Relaxed structures from a DFT study of the reaction Ge2H6(g) → GeH3* + GeH3* (dissociative adsorption; the two halves go to facing atoms of two dimer rows) at whichever two nearby dimer atoms give the lowest path (bare Si and bare Si) on clean Si(001)-2×1, calculated in a cell of four dimers

They can include metastable forms and reference structures, such as a clean host or a free molecule. Learned potentials proposed many of the starting structures, and made any amorphous part.

A slab (H16Si56), relaxed in r2SCAN+rVV10 with the first 32 atoms held:
72
Lattice="10.8716 0 0 0 10.8716 0 0 0 27.5" pbc="T T F"
H 1.917 0.801 6
H 7.353 0.801 6
H 0.801 1.917 6
H 6.237 1.917 6
H 4.635 3.519 6
H 10.07 3.519 6
H 3.519 4.635 6
H 8.955 4.635 6
H 1.917 6.237 6
H 7.353 6.237 6
H 0.801 7.353 6
H 6.237 7.353 6
H 4.635 8.955 6
H 10.07 8.955 6
H 3.519 10.07 6
H 8.955 10.07 6
Si 2.718 0 6.968
Si 8.154 0 6.968
Si 0 2.718 6.968
Si 5.436 2.718 6.968
Si 2.718 5.436 6.968
Si 8.154 5.436 6.968
Si 0 8.154 6.968
Si 5.436 8.154 6.968
Si 4.077 1.359 8.327
Si 9.513 1.359 8.327
Si 1.359 4.077 8.327
Si 6.795 4.077 8.327
Si 4.077 6.795 8.327
Si 9.513 6.795 8.327
Si 1.359 9.513 8.327
Si 6.795 9.513 8.327
Si 5.447 0.011 9.685
Si 8.108 2.672 9.681
Si 2.764 2.764 9.682
Si 0.011 5.447 9.684
Si 5.425 5.425 9.684
Si 2.673 8.108 9.682
Si 8.2 8.199 9.682
Si 10.861 10.861 9.684
Si 1.381 1.382 10.939
Si 9.49 4.054 10.938
Si 6.817 6.818 10.94
Si 4.054 9.49 10.94
Si 6.774 1.338 11.141
Si 4.098 4.098 11.141
Si 1.339 6.774 11.14
Si 9.533 9.534 11.14
Si 2.717 0 12.266
Si 0 2.719 12.265
Si 8.155 5.436 12.264
Si 5.436 8.153 12.266
Si 8.155 0 12.548
Si 5.436 2.719 12.549
Si 2.717 5.436 12.548
Si 0 8.153 12.548
Si 3.926 1.361 13.799
Si 9.512 1.512 13.799
Si 1.359 3.925 13.801
Si 6.948 4.075 13.799
Si 9.362 6.793 13.8
Si 4.077 6.945 13.801
Si 6.797 9.361 13.799
Si 1.509 9.513 13.801
Si 0.701 0.702 14.532
Si 10.17 4.732 14.537
Si 6.138 6.136 14.531
Si 4.737 10.173 14.528
Si 2.273 2.273 15.257
Si 8.597 3.16 15.261
Si 7.709 7.707 15.254
Si 3.166 8.603 15.253

A slab (Ge2H22Si56), relaxed in r2SCAN+rVV10 with the first 32 atoms held:
80
Lattice="10.8716 0 0 0 10.8716 0 0 0 27.5" pbc="T T F"
H 1.917 0.801 6
H 7.353 0.801 6
H 0.801 1.917 6
H 6.237 1.917 6
H 4.635 3.519 6
H 10.07 3.519 6
H 3.519 4.635 6
H 8.955 4.635 6
H 1.917 6.237 6
H 7.353 6.237 6
H 0.801 7.353 6
H 6.237 7.353 6
H 4.635 8.955 6
H 10.07 8.955 6
H 3.519 10.07 6
H 8.955 10.07 6
Si 2.718 0 6.968
Si 8.154 0 6.968
Si 0 2.718 6.968
Si 5.436 2.718 6.968
Si 2.718 5.436 6.968
Si 8.154 5.436 6.968
Si 0 8.154 6.968
Si 5.436 8.154 6.968
Si 4.077 1.359 8.327
Si 9.513 1.359 8.327
Si 1.359 4.077 8.327
Si 6.795 4.077 8.327
Si 4.077 6.795 8.327
Si 9.513 6.795 8.327
Si 1.359 9.513 8.327
Si 6.795 9.513 8.327
Si 5.447 0.014 9.684
Si 8.111 2.676 9.685
Si 2.762 2.761 9.682
Si 0.013 5.446 9.686
Si 5.425 5.425 9.684
Si 2.675 8.109 9.683
Si 8.199 8.199 9.68
Si 10.858 10.858 9.681
Si 1.375 1.379 10.936
Si 9.491 4.06 10.948
Si 6.819 6.818 10.938
Si 4.058 9.493 10.941
Si 6.774 1.341 11.14
Si 4.097 4.095 11.139
Si 1.342 6.772 11.141
Si 9.533 9.532 11.138
Si 0 2.713 12.269
Si 8.15 5.436 12.269
Si 5.437 8.157 12.26
Si 2.707 10.867 12.26
Si 10.865 8.145 12.543
Si 8.146 10.865 12.544
Si 5.434 2.719 12.55
Si 2.726 5.436 12.55
Si 3.92 1.348 13.785
Si 9.503 1.502 13.797
Si 1.359 3.927 13.797
Si 6.939 4.1 13.785
Si 9.346 6.807 13.806
Si 4.109 6.946 13.776
Si 6.804 9.348 13.804
Si 1.507 9.495 13.795
Si 0.683 0.675 14.526
Si 10.169 4.751 14.513
Si 4.743 10.161 14.515
Si 6.09 6.089 14.712
Si 2.256 2.247 15.234
Si 8.6 3.181 15.227
Si 3.176 8.587 15.234
Si 7.737 7.739 15.316
H 5.585 1.937 16.313
H 3.306 5.049 16.297
H 5.721 5.615 16.354
Ge 4.529 4.89 17.184
Ge 5.311 2.654 17.625
H 4.22 1.942 18.412
H 4.439 5.807 18.401
H 6.583 2.766 18.453

A slab (Ge2H22Si56), relaxed in r2SCAN+rVV10 with the first 32 atoms held:
80
Lattice="10.8716 0 0 0 10.8716 0 0 0 27.5" pbc="T T F"
H 1.917 0.801 6
H 7.353 0.801 6
H 0.801 1.917 6
H 6.237 1.917 6
H 4.635 3.519 6
H 10.07 3.519 6
H 3.519 4.635 6
H 8.955 4.635 6
H 1.917 6.237 6
H 7.353 6.237 6
H 0.801 7.353 6
H 6.237 7.353 6
H 4.635 8.955 6
H 10.07 8.955 6
H 3.519 10.07 6
H 8.955 10.07 6
Si 2.718 0 6.968
Si 8.154 0 6.968
Si 0 2.718 6.968
Si 5.436 2.718 6.968
Si 2.718 5.436 6.968
Si 8.154 5.436 6.968
Si 0 8.154 6.968
Si 5.436 8.154 6.968
Si 4.077 1.359 8.327
Si 9.513 1.359 8.327
Si 1.359 4.077 8.327
Si 6.795 4.077 8.327
Si 4.077 6.795 8.327
Si 9.513 6.795 8.327
Si 1.359 9.513 8.327
Si 6.795 9.513 8.327
Si 5.446 0.013 9.686
Si 8.109 2.676 9.683
Si 2.761 2.761 9.682
Si 0.015 5.448 9.683
Si 5.425 5.425 9.684
Si 2.676 8.111 9.685
Si 8.199 8.199 9.679
Si 10.859 10.857 9.682
Si 1.379 1.375 10.937
Si 9.494 4.059 10.94
Si 6.819 6.818 10.937
Si 4.06 9.492 10.948
Si 6.772 1.342 11.141
Si 4.095 4.096 11.138
Si 1.341 6.775 11.14
Si 9.532 9.533 11.138
Si 2.715 0 12.271
Si 10.867 2.707 12.26
Si 8.158 5.437 12.259
Si 5.438 8.15 12.267
Si 5.435 2.725 12.55
Si 2.719 5.433 12.549
Si 10.865 8.146 12.544
Si 8.145 10.865 12.543
Si 3.927 1.36 13.8
Si 9.496 1.507 13.795
Si 1.348 3.921 13.786
Si 6.946 4.108 13.773
Si 9.347 6.806 13.805
Si 4.099 6.94 13.783
Si 6.807 9.346 13.805
Si 1.503 9.502 13.798
Si 0.674 0.681 14.527
Si 10.16 4.745 14.515
Si 4.752 10.17 14.516
Si 6.091 6.092 14.704
Si 2.246 2.255 15.236
Si 8.586 3.177 15.232
Si 3.182 8.599 15.229
Si 7.738 7.737 15.315
H 5.05 3.312 16.303
H 1.939 5.582 16.347
H 5.611 5.728 16.352
Ge 4.902 4.537 17.19
Ge 2.669 5.311 17.652
H 1.967 4.219 18.448
H 5.831 4.45 18.398
H 2.787 6.583 18.479

A slab (Ge2H22Si56), relaxed in r2SCAN+rVV10 with the first 32 atoms held:
80
Lattice="10.8716 0 0 0 10.8716 0 0 0 27.5" pbc="T T F"
H 1.917 0.801 6
H 7.353 0.801 6
H 0.801 1.917 6
H 6.237 1.917 6
H 4.635 3.519 6
H 10.07 3.519 6
H 3.519 4.635 6
H 8.955 4.635 6
H 1.917 6.237 6
H 7.353 6.237 6
H 0.801 7.353 6
H 6.237 7.353 6
H 4.635 8.955 6
H 10.07 8.955 6
H 3.519 10.07 6
H 8.955 10.07 6
Si 2.718 0 6.968
Si 8.154 0 6.968
Si 0 2.718 6.968
Si 5.436 2.718 6.968
Si 2.718 5.436 6.968
Si 8.154 5.436 6.968
Si 0 8.154 6.968
Si 5.436 8.154 6.968
Si 4.077 1.359 8.327
Si 9.513 1.359 8.327
Si 1.359 4.077 8.327
Si 6.795 4.077 8.327
Si 4.077 6.795 8.327
Si 9.513 6.795 8.327
Si 1.359 9.513 8.327
Si 6.795 9.513 8.327
Si 5.447 0.011 9.686
Si 8.11 2.674 9.684
Si 2.76 2.762 9.681
Si 0.015 5.448 9.683
Si 5.425 5.425 9.684
Si 2.675 8.11 9.684
Si 8.199 8.2 9.68
Si 10.857 10.859 9.682
Si 1.374 1.379 10.937
Si 9.496 4.058 10.94
Si 6.817 6.82 10.938
Si 4.059 9.488 10.947
Si 6.777 1.335 11.14
Si 4.096 4.096 11.136
Si 1.338 6.777 11.141
Si 9.531 9.534 11.14
Si 10.868 2.715 12.269
Si 8.16 5.439 12.255
Si 5.438 8.151 12.273
Si 2.708 10.87 12.26
Si 5.435 2.716 12.54
Si 2.72 5.436 12.544
Si 10.863 8.152 12.548
Si 8.147 10.862 12.554
Si 3.924 1.351 13.784
Si 9.505 1.506 13.807
Si 1.36 3.929 13.794
Si 6.945 4.099 13.756
Si 9.343 6.808 13.805
Si 4.089 6.943 13.786
Si 6.805 9.342 13.818
Si 1.502 9.512 13.799
Si 0.695 0.701 14.541
Si 10.174 4.755 14.511
Si 4.743 10.162 14.517
Si 6.076 6.069 14.691
Si 2.279 2.275 15.246
Si 8.593 3.192 15.223
Si 3.169 8.595 15.235
Si 7.716 7.709 15.316
H 5.602 1.943 16.203
H 5.426 5.375 16.171
Ge 5.637 2.439 17.64
Ge 5.641 4.85 17.683
H 6.941 5.51 18.114
H 6.912 1.977 18.33
H 4.407 1.95 18.396
H 4.448 5.508 18.369

A slab (Ge2H24Si56), relaxed in r2SCAN+rVV10 with the first 32 atoms held:
82
Lattice="10.8716 0 0 0 10.8716 0 0 0 27.5" pbc="T T F"
H 1.917 0.801 6
H 7.353 0.801 6
H 0.801 1.917 6
H 6.237 1.917 6
H 4.635 3.519 6
H 10.07 3.519 6
H 3.519 4.635 6
H 8.955 4.635 6
H 1.917 6.237 6
H 7.353 6.237 6
H 0.801 7.353 6
H 6.237 7.353 6
H 4.635 8.955 6
H 10.07 8.955 6
H 3.519 10.07 6
H 8.955 10.07 6
Si 2.718 0 6.968
Si 8.154 0 6.968
Si 0 2.718 6.968
Si 5.436 2.718 6.968
Si 2.718 5.436 6.968
Si 8.154 5.436 6.968
Si 0 8.154 6.968
Si 5.436 8.154 6.968
Si 4.077 1.359 8.327
Si 9.513 1.359 8.327
Si 1.359 4.077 8.327
Si 6.795 4.077 8.327
Si 4.077 6.795 8.327
Si 9.513 6.795 8.327
Si 1.359 9.513 8.327
Si 6.795 9.513 8.327
Si 5.452 0.019 9.684
Si 8.126 2.69 9.69
Si 2.757 2.757 9.678
Si 0.013 5.449 9.688
Si 5.415 5.415 9.681
Si 2.688 8.12 9.686
Si 8.192 8.191 9.677
Si 10.852 10.854 9.681
Si 1.371 1.376 10.93
Si 6.809 6.805 10.928
Si 9.504 4.069 10.976
Si 4.068 9.506 10.956
Si 6.779 1.355 11.128
Si 4.085 4.085 11.141
Si 1.351 6.775 11.129
Si 9.521 9.521 11.134
Si 10.865 2.688 12.277
Si 8.11 5.418 12.274
Si 5.423 8.125 12.251
Si 2.68 10.849 12.255
Si 8.154 0.017 12.528
Si 5.442 2.724 12.549
Si 2.725 5.442 12.549
Si 0.013 8.151 12.528
Si 6.748 9.408 13.75
Si 3.954 1.304 13.755
Si 9.552 1.47 13.79
Si 1.324 3.96 13.795
Si 6.895 4.128 13.822
Si 9.409 6.745 13.755
Si 4.132 6.915 13.785
Si 1.469 9.549 13.786
Si 10.109 4.668 14.542
Si 4.668 10.103 14.528
Si 0.441 0.441 14.957
Si 2.15 2.125 15.029
Si 5.894 5.918 14.996
Si 7.601 7.6 14.989
Si 8.549 3.109 15.194
Si 3.109 8.543 15.185
H 0.085 0.081 16.362
H 7.998 8.002 16.37
Ge 2.793 2.373 17.306
Ge 5.284 5.687 17.285
H 4.288 2.659 17.421
H 3.8 5.356 17.406
H 2.509 1.039 17.991
H 2.007 3.47 18.016
H 6.098 4.61 17.995
H 5.526 7.023 17.983

A slab (Ge2H22Si56), relaxed in r2SCAN+rVV10 with the first 32 atoms held:
80
Lattice="10.8716 0 0 0 10.8716 0 0 0 27.5" pbc="T T F"
H 1.917 0.801 6
H 7.353 0.801 6
H 0.801 1.917 6
H 6.237 1.917 6
H 4.635 3.519 6
H 10.07 3.519 6
H 3.519 4.635 6
H 8.955 4.635 6
H 1.917 6.237 6
H 7.353 6.237 6
H 0.801 7.353 6
H 6.237 7.353 6
H 4.635 8.955 6
H 10.07 8.955 6
H 3.519 10.07 6
H 8.955 10.07 6
Si 2.718 0 6.968
Si 8.154 0 6.968
Si 0 2.718 6.968
Si 5.436 2.718 6.968
Si 2.718 5.436 6.968
Si 8.154 5.436 6.968
Si 0 8.154 6.968
Si 5.436 8.154 6.968
Si 4.077 1.359 8.327
Si 9.513 1.359 8.327
Si 1.359 4.077 8.327
Si 6.795 4.077 8.327
Si 4.077 6.795 8.327
Si 9.513 6.795 8.327
Si 1.359 9.513 8.327
Si 6.795 9.513 8.327
Si 5.451 0.018 9.682
Si 8.128 2.692 9.688
Si 2.754 2.754 9.682
Si 0.012 5.448 9.687
Si 5.418 5.418 9.685
Si 2.689 8.122 9.684
Si 8.192 8.191 9.678
Si 10.852 10.854 9.68
Si 1.367 1.372 10.937
Si 6.812 6.808 10.937
Si 9.504 4.071 10.979
Si 4.07 9.506 10.957
Si 6.779 1.356 11.121
Si 4.086 4.086 11.14
Si 1.352 6.775 11.122
Si 9.522 9.522 11.132
Si 10.866 2.689 12.283
Si 8.109 5.418 12.284
Si 5.422 8.126 12.26
Si 2.681 10.85 12.26
Si 8.154 0.02 12.52
Si 5.445 2.722 12.543
Si 2.722 5.445 12.544
Si 0.017 8.152 12.52
Si 3.96 1.306 13.749
Si 9.533 1.476 13.79
Si 1.326 3.965 13.791
Si 6.892 4.122 13.822
Si 9.428 6.75 13.762
Si 4.126 6.912 13.784
Si 6.755 9.425 13.757
Si 1.475 9.532 13.786
Si 10.113 4.672 14.543
Si 4.673 10.106 14.527
Si 0.454 0.454 14.885
Si 7.585 7.583 14.924
Si 2.151 2.125 15.019
Si 5.881 5.906 14.993
Si 8.546 3.116 15.2
Si 3.116 8.541 15.192
Ge 2.793 2.373 17.294
Ge 5.296 5.692 17.291
H 4.284 2.68 17.404
H 3.812 5.372 17.434
H 2.533 1.032 17.976
H 1.996 3.457 18.011
H 6.114 4.612 17.993
H 5.56 7.03 17.977

A slab (Ge2H22Si56), relaxed in r2SCAN+rVV10 with the first 32 atoms held:
80
Lattice="10.8716 0 0 0 10.8716 0 0 0 27.5" pbc="T T F"
H 1.917 0.801 6
H 7.353 0.801 6
H 0.801 1.917 6
H 6.237 1.917 6
H 4.635 3.519 6
H 10.07 3.519 6
H 3.519 4.635 6
H 8.955 4.635 6
H 1.917 6.237 6
H 7.353 6.237 6
H 0.801 7.353 6
H 6.237 7.353 6
H 4.635 8.955 6
H 10.07 8.955 6
H 3.519 10.07 6
H 8.955 10.07 6
Si 2.718 0 6.968
Si 8.154 0 6.968
Si 0 2.718 6.968
Si 5.436 2.718 6.968
Si 2.718 5.436 6.968
Si 8.154 5.436 6.968
Si 0 8.154 6.968
Si 5.436 8.154 6.968
Si 4.077 1.359 8.327
Si 9.513 1.359 8.327
Si 1.359 4.077 8.327
Si 6.795 4.077 8.327
Si 4.077 6.795 8.327
Si 9.513 6.795 8.327
Si 1.359 9.513 8.327
Si 6.795 9.513 8.327
Si 5.453 0.017 9.684
Si 8.117 2.692 9.68
Si 2.753 2.751 9.688
Si 5.407 5.405 9.681
Si 0.017 5.456 9.68
Si 2.699 8.12 9.684
Si 8.187 8.188 9.682
Si 10.86 10.864 9.687
Si 6.789 6.804 10.932
Si 1.38 1.369 10.965
Si 9.503 4.073 10.952
Si 4.072 9.511 10.964
Si 6.775 1.362 11.123
Si 4.086 4.075 11.149
Si 1.361 6.775 11.118
Si 9.523 9.527 11.125
Si 2.718 0.002 12.296
Si 10.861 2.716 12.285
Si 8.09 5.405 12.261
Si 5.411 8.103 12.279
Si 8.158 0.021 12.513
Si 2.72 5.443 12.543
Si 0.047 8.186 12.502
Si 5.419 2.686 12.563
Si 9.49 6.742 13.725
Si 6.655 9.534 13.749
Si 3.963 1.265 13.812
Si 9.51 1.495 13.803
Si 1.374 3.93 13.803
Si 6.9 4.081 13.795
Si 4.069 6.936 13.806
Si 1.547 9.474 13.826
Si 0.695 0.65 14.516
Si 10.149 4.645 14.516
Si 7.467 7.517 14.505
Si 5.835 5.849 14.946
Si 4.812 10.283 15.024
Si 2.265 2.226 15.171
Si 8.55 3.135 15.235
Si 3.139 8.529 15.321
H 6.755 1.195 16.916
Ge 5.72 0.083 17.115
Ge 5.515 5.499 17.277
H 4.41 4.461 17.448
H 6.426 9.763 17.768
H 6.801 4.973 17.903
H 5.107 6.797 17.962
H 4.636 0.586 18.063

A slab (Ge2H22Si56), relaxed in r2SCAN+rVV10 with the first 32 atoms held:
80
Lattice="10.8716 0 0 0 10.8716 0 0 0 27.5" pbc="T T F"
H 1.917 0.801 6
H 7.353 0.801 6
H 0.801 1.917 6
H 6.237 1.917 6
H 4.635 3.519 6
H 10.07 3.519 6
H 3.519 4.635 6
H 8.955 4.635 6
H 1.917 6.237 6
H 7.353 6.237 6
H 0.801 7.353 6
H 6.237 7.353 6
H 4.635 8.955 6
H 10.07 8.955 6
H 3.519 10.07 6
H 8.955 10.07 6
Si 2.718 0 6.968
Si 8.154 0 6.968
Si 0 2.718 6.968
Si 5.436 2.718 6.968
Si 2.718 5.436 6.968
Si 8.154 5.436 6.968
Si 0 8.154 6.968
Si 5.436 8.154 6.968
Si 4.077 1.359 8.327
Si 9.513 1.359 8.327
Si 1.359 4.077 8.327
Si 6.795 4.077 8.327
Si 4.077 6.795 8.327
Si 9.513 6.795 8.327
Si 1.359 9.513 8.327
Si 6.795 9.513 8.327
Si 5.448 0.015 9.685
Si 8.114 2.681 9.683
Si 2.762 2.761 9.683
Si 0.015 5.448 9.685
Si 5.415 5.415 9.681
Si 2.681 8.114 9.683
Si 8.195 8.194 9.678
Si 10.862 10.862 9.685
Si 1.382 1.382 10.946
Si 6.809 6.808 10.927
Si 4.061 9.496 10.95
Si 9.497 4.061 10.95
Si 6.77 1.353 11.135
Si 4.09 4.09 11.147
Si 1.352 6.77 11.135
Si 9.53 9.529 11.132
Si 2.717 0.001 12.278
Si 0.002 2.716 12.278
Si 8.121 5.415 12.252
Si 5.415 8.121 12.251
Si 8.156 0.011 12.527
Si 0.011 8.156 12.528
Si 5.437 2.721 12.562
Si 2.721 5.437 12.562
Si 9.407 6.741 13.742
Si 6.741 9.407 13.74
Si 3.918 1.366 13.817
Si 9.508 1.504 13.804
Si 1.367 3.918 13.817
Si 6.914 4.129 13.796
Si 4.128 6.916 13.795
Si 1.504 9.507 13.804
Si 0.692 0.692 14.539
Si 10.162 4.683 14.538
Si 4.683 10.161 14.537
Si 5.903 5.904 14.986
Si 7.604 7.604 14.995
Si 8.559 3.153 15.226
Si 3.153 8.558 15.227
Si 2.261 2.261 15.273
H 9.439 9.388 16.934
Ge 8.337 8.344 17.126
Ge 5.351 5.358 17.231
H 4.238 4.312 17.25
H 8.903 7.184 17.939
H 7.187 8.987 17.896
H 6.572 4.796 17.952
H 4.872 6.603 17.973

A slab (Ge2H22Si56), relaxed in r2SCAN+rVV10 with the first 32 atoms held:
80
Lattice="10.8716 0 0 0 10.8716 0 0 0 27.5" pbc="T T F"
H 1.917 0.801 6
H 7.353 0.801 6
H 0.801 1.917 6
H 6.237 1.917 6
H 4.635 3.519 6
H 10.07 3.519 6
H 3.519 4.635 6
H 8.955 4.635 6
H 1.917 6.237 6
H 7.353 6.237 6
H 0.801 7.353 6
H 6.237 7.353 6
H 4.635 8.955 6
H 10.07 8.955 6
H 3.519 10.07 6
H 8.955 10.07 6
Si 2.718 0 6.968
Si 8.154 0 6.968
Si 0 2.718 6.968
Si 5.436 2.718 6.968
Si 2.718 5.436 6.968
Si 8.154 5.436 6.968
Si 0 8.154 6.968
Si 5.436 8.154 6.968
Si 4.077 1.359 8.327
Si 9.513 1.359 8.327
Si 1.359 4.077 8.327
Si 6.795 4.077 8.327
Si 4.077 6.795 8.327
Si 9.513 6.795 8.327
Si 1.359 9.513 8.327
Si 6.795 9.513 8.327
Si 5.454 0.018 9.683
Si 8.117 2.692 9.681
Si 2.752 2.75 9.688
Si 5.407 5.405 9.681
Si 0.018 5.456 9.68
Si 2.699 8.12 9.684
Si 8.187 8.187 9.681
Si 10.86 10.864 9.688
Si 6.788 6.805 10.93
Si 1.379 1.369 10.966
Si 9.503 4.075 10.953
Si 4.071 9.513 10.964
Si 6.775 1.361 11.123
Si 4.086 4.074 11.149
Si 1.361 6.774 11.118
Si 9.523 9.526 11.125
Si 2.716 0.001 12.297
Si 10.86 2.715 12.286
Si 8.087 5.405 12.261
Si 5.409 8.103 12.278
Si 8.157 0.019 12.513
Si 2.721 5.442 12.543
Si 0.047 8.186 12.502
Si 5.418 2.684 12.562
Si 9.491 6.741 13.725
Si 6.654 9.531 13.749
Si 3.964 1.263 13.811
Si 9.509 1.494 13.803
Si 1.375 3.93 13.803
Si 6.899 4.079 13.795
Si 4.068 6.938 13.806
Si 1.547 9.472 13.827
Si 0.691 0.646 14.518
Si 10.147 4.641 14.514
Si 7.465 7.511 14.5
Si 5.831 5.846 14.946
Si 4.81 10.28 15.024
Si 2.263 2.222 15.165
Si 8.548 3.133 15.235
Si 3.138 8.526 15.325
H 6.754 1.19 16.92
Ge 5.704 0.091 17.117
Ge 5.481 5.486 17.272
H 4.311 4.516 17.413
H 6.383 9.773 17.8
H 6.726 4.867 17.897
H 4.609 0.621 18.039
H 5.149 6.794 17.978

A slab (Ge2H22Si56), relaxed in r2SCAN+rVV10 with the first 32 atoms held:
80
Lattice="10.8716 0 0 0 10.8716 0 0 0 27.5" pbc="T T F"
H 1.917 0.801 6
H 7.353 0.801 6
H 0.801 1.917 6
H 6.237 1.917 6
H 4.635 3.519 6
H 10.07 3.519 6
H 3.519 4.635 6
H 8.955 4.635 6
H 1.917 6.237 6
H 7.353 6.237 6
H 0.801 7.353 6
H 6.237 7.353 6
H 4.635 8.955 6
H 10.07 8.955 6
H 3.519 10.07 6
H 8.955 10.07 6
Si 2.718 0 6.968
Si 8.154 0 6.968
Si 0 2.718 6.968
Si 5.436 2.718 6.968
Si 2.718 5.436 6.968
Si 8.154 5.436 6.968
Si 0 8.154 6.968
Si 5.436 8.154 6.968
Si 4.077 1.359 8.327
Si 9.513 1.359 8.327
Si 1.359 4.077 8.327
Si 6.795 4.077 8.327
Si 4.077 6.795 8.327
Si 9.513 6.795 8.327
Si 1.359 9.513 8.327
Si 6.795 9.513 8.327
Si 5.455 0.024 9.683
Si 8.12 2.688 9.686
Si 2.758 2.752 9.682
Si 0.011 5.443 9.69
Si 5.414 5.42 9.681
Si 2.679 8.115 9.682
Si 8.182 8.187 9.675
Si 10.869 10.859 9.687
Si 6.81 6.801 10.946
Si 4.073 9.495 10.938
Si 1.391 1.371 10.967
Si 9.495 4.061 10.973
Si 6.772 1.366 11.138
Si 4.083 4.089 11.129
Si 1.351 6.77 11.134
Si 9.519 9.527 11.109
Si 0.007 2.708 12.289
Si 8.109 5.403 12.287
Si 5.395 8.114 12.252
Si 2.746 10.848 12.289
Si 8.16 0.01 12.508
Si 2.72 5.426 12.547
Si 10.837 8.134 12.502
Si 5.449 2.76 12.554
Si 6.76 9.394 13.709
Si 1.413 9.531 13.748
Si 3.925 1.423 13.808
Si 9.495 1.495 13.802
Si 1.355 3.928 13.811
Si 6.83 4.211 13.839
Si 4.22 6.789 13.782
Si 9.368 6.755 13.762
Si 0.677 0.717 14.543
Si 10.16 4.711 14.525
Si 4.805 10.298 14.517
Si 3.205 8.591 14.945
Si 7.511 7.547 15.005
Si 8.548 3.188 15.145
Si 5.827 5.848 15.233
Si 2.259 2.28 15.271
H 9.45 9.543 16.614
Ge 8.396 8.495 16.997
Ge 2.711 8.237 17.242
H 1.772 7.038 17.343
H 7.31 9.197 17.811
H 2.003 9.469 17.8
H 9.075 7.444 17.872
H 3.972 7.962 18.05
